Relaxed structures from a DFT study of C on Si's site at the 90° Shockley partial in Si (Fd-3m)

They can include metastable forms and reference structures, such as a clean host or a free molecule. Learned potentials proposed many of the starting structures, and made any amorphous part.

The defect in the dipole's cell (CSi575, charge -1, net moment 0.9 μB), relaxed in r2SCAN:
576
Lattice="18.8602 -18.9094 0.0129 21.0645 18.9094 -0.0214 0 0 15.3992" pbc="T T T"
Si 19.639 -16.153 0.015
Si 21.828 -15.35 0.017
Si 15.062 -13.011 0.012
Si 21.737 -12.992 0.012
Si 17.284 -12.212 0.015
Si 23.923 -12.161 0.011
Si 10.547 -9.872 0.015
Si 17.254 -9.845 0.011
Si 23.897 -9.82 0.006
Si 19.48 -9.057 0.011
Si 19.51 -6.695 0.011
Si 26.118 -6.7 0
Si 8.26 -5.886 0.009
Si 15.066 -5.9 0.004
Si 21.738 -5.904 0.009
Si 28.329 -5.935 0.018
Si 15.169 -3.534 0.004
Si 21.849 -3.545 0.011
Si 3.669 -2.759 0.018
Si 17.441 -2.756 0.005
Si 24.085 -2.755 0.002
Si 17.745 -0.407 0.013
Si 1.076 0.393 0.026
Si 19.981 0.399 -0.006
Si 20.269 2.746 0.006
Si 34.006 2.67 -0.004
Si 7.345 2.793 0
Si 13.752 2.894 0.017
Si 29.328 3.426 0.049
Si 22.516 3.544 0.006
Si 36.213 3.531 -0.002
Si 15.961 3.61 0.008
Si 29.36 5.823 0.023
Si 16.017 5.948 0.009
Si 22.623 5.901 0.004
Si 31.606 6.636 -0.003
Si 18.23 6.711 0.003
Si 24.866 6.677 0.006
Si 24.895 9.043 0.003
Si 18.247 9.057 0.005
Si 20.456 9.848 -0.001
Si 27.13 9.825 0.013
Si 13.826 9.889 -0.005
Si 13.789 12.244 0.012
Si 20.416 12.203 -0.004
Si 27.104 12.201 0
Si 16.009 12.94 -0.005
Si 22.626 12.993 -0.006
Si 22.522 15.352 -0.01
Si 3.344 -0.398 0.077
Si 7.633 0.429 0.07
Si 13.358 0.611 0.262
Si 31.151 -0.708 0.581
Si 11.143 0.618 1.254
Si 33.333 -0.632 1.646
Si 11.721 -3.429 1.806
Si 10.586 2.871 1.757
Si 16.317 -16.155 1.936
Si 18.519 -15.351 1.941
Si 18.419 -12.994 1.936
Si 25.024 -12.96 1.922
Si 13.891 -12.265 1.935
Si 20.627 -12.201 1.935
Si 13.888 -9.871 1.928
Si 20.594 -9.844 1.931
Si 27.184 -9.819 1.907
Si 16.126 -9.068 1.938
Si 29.402 -9.094 1.926
Si 9.429 -9.047 1.942
Si 22.803 -9.042 1.933
Si 29.396 -6.775 1.929
Si 16.162 -6.691 1.94
Si 22.83 -6.691 1.931
Si 9.434 -6.642 1.929
Si 18.407 -5.908 1.938
Si 25.048 -5.909 1.925
Si 11.684 -5.828 1.869
Si 25.178 -3.559 1.907
Si 4.827 -3.537 1.947
Si 18.518 -3.545 1.941
Si 33.741 -2.917 1.932
Si 20.768 -2.752 1.932
Si 27.415 -2.795 1.924
Si 14.059 -2.704 1.909
Si 21.049 -0.401 1.913
Si 27.613 -0.439 1.875
Si 23.317 0.39 1.863
Si 37.692 0.393 1.905
Si 23.625 2.737 1.919
Si 4.076 2.759 1.932
Si 16.976 2.758 1.937
Si 32.731 3.363 1.917
Si 19.203 3.546 1.934
Si 25.916 3.485 1.913
Si 6.228 3.607 1.904
Si 12.72 3.734 1.92
Si 32.718 5.783 1.914
Si 19.303 5.901 1.93
Si 25.991 5.862 1.92
Si 12.737 6.044 1.928
Si 21.527 6.696 1.929
Si 8.343 6.768 1.862
Si 14.944 6.769 1.923
Si 28.267 9.022 1.938
Si 14.936 9.107 1.924
Si 21.557 9.056 1.927
Si 17.149 9.849 1.928
Si 23.782 9.844 1.926
Si 17.11 12.189 1.929
Si 23.752 12.209 1.923
Si 19.299 12.989 1.919
Si 25.977 13.005 1.926
Si 19.16 15.338 1.89
Si 21.358 16.138 1.901
Si 21.067 18.499 1.919
Si 31.591 -6.013 2.02
Si 31.563 -3.696 1.994
Si 7.054 -2.708 1.955
Si 14.539 -0.376 2.009
Si 4.476 0.411 1.998
Si 16.755 0.403 1.962
Si 30.394 2.594 2.009
Si 28.25 6.623 1.96
Si 6.791 -0.34 2.104
Si 29.829 0.268 2.269
Si 11.241 -0.343 3.462
Si 34.237 0.322 3.666
Si 9.472 3.682 3.693
Si 26.085 -9.071 3.84
Si 12.772 -9.039 3.845
Si 26.088 -6.744 3.85
Si 12.791 -6.639 3.823
Si 21.865 -3.551 3.845
Si 24.1 -2.763 3.835
Si 10.658 -2.65 3.753
Si 24.299 -0.409 3.82
Si 36.552 -0.424 3.779
Si 1.094 0.399 3.84
Si 26.516 0.361 3.77
Si 33.979 2.689 3.822
Si 13.693 2.785 3.826
Si 22.53 3.538 3.847
Si 36.203 3.522 3.832
Si 22.633 5.901 3.849
Si 9.451 6.007 3.764
Si 31.606 6.619 3.849
Si 24.879 6.678 3.844
Si 18.234 9.038 3.849
Si 24.911 9.055 3.846
Si 20.442 9.839 3.85
Si 20.406 12.196 3.845
Si 27.145 12.247 3.847
Si 22.614 12.984 3.844
Si 22.494 15.339 3.83
Si 18.092 16.14 3.836
Si 19.643 -16.151 3.866
Si 21.83 -15.346 3.868
Si 15.058 -13.021 3.855
Si 21.731 -12.995 3.861
Si 17.282 -12.22 3.859
Si 23.924 -12.197 3.856
Si 10.546 -9.884 3.86
Si 17.257 -9.854 3.857
Si 23.886 -9.853 3.855
Si 19.483 -9.063 3.857
Si 19.517 -6.702 3.856
Si 28.304 -6.046 3.853
Si 15.05 -5.874 3.863
Si 21.742 -5.905 3.855
Si 8.32 -5.809 3.863
Si 28.332 -3.74 3.859
Si 34.805 -3.622 3.887
Si 15.131 -3.497 3.871
Si 8.307 -3.392 3.854
Si 3.637 -2.771 3.858
Si 17.424 -2.742 3.87
Si 3.328 -0.409 3.866
Si 17.731 -0.393 3.924
Si 13.439 0.426 3.899
Si 20.001 0.395 3.874
Si 20.281 2.746 3.856
Si 26.989 2.686 3.871
Si 7.298 2.891 3.855
Si 15.907 3.566 3.853
Si 29.361 5.793 3.905
Si 15.99 5.924 3.85
Si 18.212 6.689 3.852
Si 11.643 6.774 3.852
Si 11.635 9.094 3.859
Si 13.852 9.822 3.879
Si 27.151 9.852 3.856
Si 13.835 12.142 3.913
Si 16.015 12.948 3.867
Si 30.467 -2.888 3.984
Si 29.329 3.385 3.962
Si 7.705 0.6 4.122
Si 29.912 -0.641 4.504
Si 9.911 0.606 5.123
Si 27.702 -0.62 5.514
Si 10.45 2.851 5.627
Si 11.711 -3.438 5.737
Si 33.409 -0.441 5.709
Si 37.687 0.389 5.699
Si 8.356 6.747 5.715
Si 21.094 18.506 5.739
Si 16.294 -16.161 5.784
Si 18.503 -15.362 5.79
Si 18.409 -13.003 5.788
Si 25.021 -12.947 5.795
Si 13.934 -12.217 5.781
Si 20.618 -12.211 5.787
Si 20.583 -9.854 5.785
Si 13.91 -9.84 5.769
Si 27.191 -9.83 5.761
Si 9.429 -9.058 5.787
Si 16.145 -9.054 5.78
Si 22.791 -9.06 5.78
Si 29.396 -9.066 5.796
Si 9.433 -6.655 5.784
Si 16.177 -6.686 5.777
Si 22.814 -6.713 5.782
Si 29.391 -6.744 5.804
Si 31.595 -6.001 5.846
Si 18.421 -5.907 5.78
Si 25.026 -5.943 5.777
Si 11.678 -5.837 5.761
Si 4.8 -3.554 5.779
Si 25.096 -3.607 5.78
Si 18.544 -3.549 5.779
Si 27.308 -2.9 5.77
Si 20.801 -2.754 5.78
Si 33.693 -2.802 5.788
Si 7.015 -2.713 5.769
Si 14.019 -2.697 5.817
Si 21.074 -0.405 5.791
Si 4.313 0.403 5.82
Si 16.595 0.416 5.845
Si 23.312 0.397 5.773
Si 23.61 2.746 5.78
Si 4.077 2.769 5.781
Si 16.959 2.763 5.785
Si 19.197 3.541 5.777
Si 25.881 3.517 5.779
Si 32.85 3.491 5.782
Si 6.236 3.627 5.799
Si 12.665 3.584 5.754
Si 12.705 5.93 5.763
Si 19.298 5.899 5.778
Si 25.978 5.883 5.778
Si 32.779 5.866 5.772
Si 28.237 6.639 5.806
Si 14.917 6.7 5.786
Si 21.526 6.689 5.774
Si 14.934 9.039 5.802
Si 28.262 9.031 5.784
Si 21.552 9.05 5.774
Si 17.144 9.813 5.779
Si 23.779 9.832 5.772
Si 17.117 12.153 5.776
Si 23.745 12.198 5.768
Si 19.3 12.985 5.772
Si 25.967 12.991 5.769
Si 19.203 15.341 5.767
Si 21.391 16.142 5.766
Si 31.569 -3.682 5.899
Si 6.524 -0.376 5.882
Si 14.274 -0.334 5.946
Si 30.629 2.656 5.885
Si 31.222 0.348 6.162
Si 9.817 -0.373 7.31
Si 26.789 0.321 7.542
Si 10.408 -2.683 7.594
Si 24.465 -0.415 7.642
Si 34.513 0.363 7.596
Si 9.468 3.675 7.586
Si 9.443 5.998 7.641
Si 19.636 -16.154 7.717
Si 21.826 -15.351 7.718
Si 15.067 -13.004 7.713
Si 21.735 -12.994 7.712
Si 17.288 -12.207 7.715
Si 23.921 -12.163 7.711
Si 10.547 -9.877 7.715
Si 17.258 -9.842 7.711
Si 23.895 -9.821 7.708
Si 12.78 -9.06 7.695
Si 19.483 -9.054 7.711
Si 26.103 -9.038 7.686
Si 12.811 -6.674 7.673
Si 19.516 -6.693 7.711
Si 26.125 -6.699 7.703
Si 8.258 -5.887 7.707
Si 15.066 -5.9 7.703
Si 21.745 -5.902 7.709
Si 28.338 -5.934 7.728
Si 28.389 -3.589 7.74
Si 34.796 -3.641 7.688
Si 8.182 -3.512 7.695
Si 15.172 -3.534 7.701
Si 21.871 -3.544 7.717
Si 3.66 -2.762 7.724
Si 17.444 -2.754 7.7
Si 24.116 -2.757 7.717
Si 17.747 -0.405 7.711
Si 36.72 -0.416 7.66
Si 1.072 0.391 7.729
Si 19.985 0.398 7.693
Si 20.27 2.747 7.705
Si 27.029 2.681 7.669
Si 34.01 2.695 7.713
Si 7.342 2.789 7.7
Si 13.751 2.896 7.718
Si 22.518 3.542 7.704
Si 36.219 3.541 7.703
Si 15.958 3.617 7.712
Si 29.366 5.805 7.726
Si 22.623 5.9 7.702
Si 16.012 5.957 7.72
Si 31.607 6.629 7.699
Si 11.647 6.742 7.684
Si 18.229 6.711 7.706
Si 24.867 6.674 7.704
Si 24.894 9.042 7.701
Si 11.641 9.064 7.693
Si 18.244 9.056 7.71
Si 13.845 9.831 7.73
Si 20.452 9.85 7.702
Si 27.13 9.821 7.709
Si 20.414 12.206 7.701
Si 27.102 12.199 7.698
Si 16.016 12.936 7.689
Si 22.623 12.993 7.697
Si 22.51 15.351 7.703
Si 18.089 16.129 7.692
Si 3.34 -0.401 7.78
Si 7.63 0.426 7.769
Si 29.338 3.401 7.756
Si 13.82 12.162 7.762
Si 30.601 -2.875 7.907
Si 13.357 0.613 7.962
Si 31.136 -0.629 8.353
Si 11.141 0.618 8.954
Si 33.337 -0.62 9.352
Si 11.721 -3.429 9.503
Si 10.585 2.871 9.459
Si 16.317 -16.154 9.642
Si 18.519 -15.35 9.643
Si 18.419 -12.993 9.637
Si 25.025 -12.959 9.622
Si 13.89 -12.264 9.636
Si 20.628 -12.2 9.636
Si 13.888 -9.87 9.628
Si 20.595 -9.843 9.633
Si 27.187 -9.817 9.608
Si 16.126 -9.067 9.637
Si 29.404 -9.09 9.629
Si 9.429 -9.047 9.64
Si 22.805 -9.041 9.635
Si 29.401 -6.77 9.641
Si 16.162 -6.691 9.639
Si 22.833 -6.69 9.633
Si 9.434 -6.642 9.627
Si 18.407 -5.908 9.635
Si 25.05 -5.906 9.629
Si 11.684 -5.828 9.567
Si 4.827 -3.538 9.648
Si 18.518 -3.544 9.637
Si 33.738 -2.91 9.635
Si 20.768 -2.751 9.628
Si 14.059 -2.704 9.605
Si 21.054 -0.401 9.613
Si 27.626 -0.436 9.593
Si 23.324 0.389 9.564
Si 37.694 0.394 9.617
Si 23.626 2.737 9.618
Si 4.077 2.76 9.632
Si 16.976 2.758 9.637
Si 32.728 3.364 9.636
Si 19.203 3.546 9.633
Si 25.917 3.485 9.615
Si 6.229 3.608 9.604
Si 12.72 3.734 9.623
Si 32.717 5.784 9.621
Si 19.303 5.901 9.63
Si 25.991 5.862 9.62
Si 12.738 6.044 9.634
Si 21.527 6.696 9.628
Si 8.344 6.77 9.562
Si 14.945 6.77 9.649
Si 28.267 9.022 9.634
Si 21.557 9.056 9.627
Si 23.782 9.843 9.625
Si 17.148 9.85 9.635
Si 17.108 12.19 9.631
Si 23.752 12.209 9.623
Si 19.297 12.99 9.628
Si 25.977 13.004 9.624
Si 19.156 15.338 9.643
Si 21.355 16.137 9.63
Si 21.068 18.499 9.628
Si 31.596 -6.005 9.73
Si 25.183 -3.556 9.653
Si 27.421 -2.791 9.699
Si 7.053 -2.708 9.655
Si 14.539 -0.376 9.707
Si 4.477 0.412 9.698
Si 16.755 0.403 9.66
Si 30.388 2.598 9.749
Si 28.25 6.623 9.656
Si 14.936 9.108 9.673
Si 6.791 -0.34 9.805
Si 31.572 -3.689 9.89
Si 29.828 0.272 10.055
Si 11.242 -0.343 11.162
Si 34.221 0.298 11.389
Si 9.474 3.689 11.395
Si 26.09 -9.066 11.541
Si 12.772 -9.036 11.544
Si 12.791 -6.637 11.522
Si 21.845 -3.551 11.549
Si 24.073 -2.76 11.548
Si 10.661 -2.65 11.451
Si 24.301 -0.407 11.526
Si 36.541 -0.423 11.487
Si 1.099 0.401 11.544
Si 26.522 0.362 11.482
Si 33.975 2.674 11.536
Si 13.694 2.783 11.527
Si 22.529 3.539 11.544
Si 36.198 3.517 11.536
Si 22.634 5.902 11.547
Si 9.455 6.016 11.466
Si 24.879 6.68 11.543
Si 24.912 9.056 11.545
Si 20.407 12.193 11.549
Si 27.146 12.248 11.545
Si 22.615 12.983 11.546
Si 22.505 15.34 11.542
Si 19.647 -16.149 11.567
Si 21.833 -15.343 11.569
Si 15.056 -13.024 11.556
Si 21.734 -12.993 11.562
Si 17.28 -12.222 11.559
Si 23.927 -12.193 11.557
Si 10.546 -9.877 11.56
Si 17.255 -9.856 11.557
Si 23.89 -9.85 11.557
Si 19.48 -9.064 11.556
Si 19.513 -6.703 11.555
Si 26.087 -6.741 11.553
Si 28.302 -6.041 11.562
Si 15.05 -5.874 11.561
Si 21.737 -5.906 11.554
Si 8.322 -5.808 11.562
Si 28.417 -3.742 11.623
Si 34.709 -3.619 11.637
Si 15.129 -3.497 11.568
Si 8.31 -3.391 11.552
Si 3.645 -2.768 11.563
Si 17.421 -2.743 11.565
Si 3.333 -0.406 11.569
Si 17.731 -0.395 11.62
Si 13.44 0.424 11.599
Si 19.999 0.395 11.571
Si 20.281 2.746 11.554
Si 26.985 2.692 11.578
Si 7.301 2.895 11.555
Si 15.91 3.56 11.557
Si 29.356 5.816 11.61
Si 15.995 5.914 11.561
Si 31.605 6.628 11.551
Si 18.213 6.689 11.554
Si 11.647 6.783 11.555
Si 18.236 9.04 11.553
Si 11.639 9.106 11.564
Si 20.445 9.838 11.552
Si 13.834 9.884 11.615
Si 27.151 9.855 11.553
Si 16.004 12.957 11.562
Si 18.024 16.137 11.578
Si 29.316 3.417 11.672
Si 13.801 12.229 11.671
Si 7.707 0.604 11.821
Si 30.612 -2.996 12.014
Si 29.936 -0.71 12.282
Si 9.913 0.608 12.822
Si 27.698 -0.64 13.227
Si 10.452 2.853 13.326
Si 11.712 -3.437 13.437
Si 33.335 -0.511 13.4
Si 37.688 0.39 13.397
Si 8.373 6.779 13.414
Si 21.094 18.508 13.438
Si 16.297 -16.162 13.483
Si 18.505 -15.361 13.489
Si 18.408 -13.003 13.487
Si 25.037 -12.928 13.495
Si 13.934 -12.214 13.481
Si 20.617 -12.211 13.487
Si 20.58 -9.856 13.485
Si 13.91 -9.838 13.468
Si 27.222 -9.787 13.46
Si 9.428 -9.053 13.487
Si 16.144 -9.054 13.479
Si 22.788 -9.063 13.479
Si 29.437 -9.002 13.495
Si 9.434 -6.651 13.483
Si 16.175 -6.686 13.476
Si 22.804 -6.717 13.481
Si 29.448 -6.658 13.503
Si 18.417 -5.908 13.479
Si 25.014 -5.949 13.476
Si 11.679 -5.835 13.461
Si 4.812 -3.553 13.479
Si 25.074 -3.616 13.478
Si 18.531 -3.55 13.479
Si 27.283 -2.917 13.469
Si 33.368 -2.928 13.506
Si 20.78 -2.752 13.479
Si 7.024 -2.711 13.469
Si 14.02 -2.697 13.517
Si 21.067 -0.404 13.489
Si 4.32 0.41 13.52
Si 16.597 0.41 13.544
Si 23.302 0.403 13.471
Si 4.087 2.778 13.481
Si 16.964 2.753 13.484
Si 23.605 2.75 13.48
Si 19.199 3.54 13.476
Si 25.875 3.525 13.48
Si 32.849 3.501 13.482
Si 6.245 3.641 13.499
Si 12.666 3.585 13.454
Si 12.707 5.931 13.462
Si 19.301 5.898 13.477
Si 25.976 5.889 13.479
Si 32.779 5.874 13.472
Si 14.916 6.707 13.485
Si 21.528 6.688 13.473
Si 28.23 6.657 13.507
Si 21.557 9.048 13.473
Si 28.26 9.043 13.485
Si 14.93 9.05 13.502
Si 17.141 9.82 13.478
Si 23.782 9.832 13.471
Si 17.108 12.161 13.474
Si 23.749 12.197 13.467
Si 19.295 12.985 13.472
Si 25.971 12.991 13.469
Si 19.193 15.341 13.465
Si 21.384 16.144 13.465
Si 31.588 -5.653 13.559
C 31.57 -3.679 13.603
Si 6.529 -0.374 13.581
Si 14.275 -0.336 13.645
Si 30.62 2.692 13.584
Si 31.207 0.395 13.874
Si 9.819 -0.372 15.009
Si 26.773 0.321 15.233
Si 34.714 -3.644 15.345
Si 30.728 -2.99 15.28
Si 10.411 -2.682 15.295
Si 24.45 -0.414 15.338
Si 36.707 -0.417 15.348
Si 34.489 0.323 15.264
Si 9.47 3.681 15.284
Si 9.446 6.005 15.339
Si 12.78 -9.058 15.396
Si 26.105 -9.037 15.384
Si 12.812 -6.672 15.373
Si 28.451 -3.599 15.379
Si 8.185 -3.511 15.396
Si 27.024 2.684 15.364
Si 11.65 6.75 15.379
Si 11.643 9.075 15.387
Si 18.03 16.128 15.353
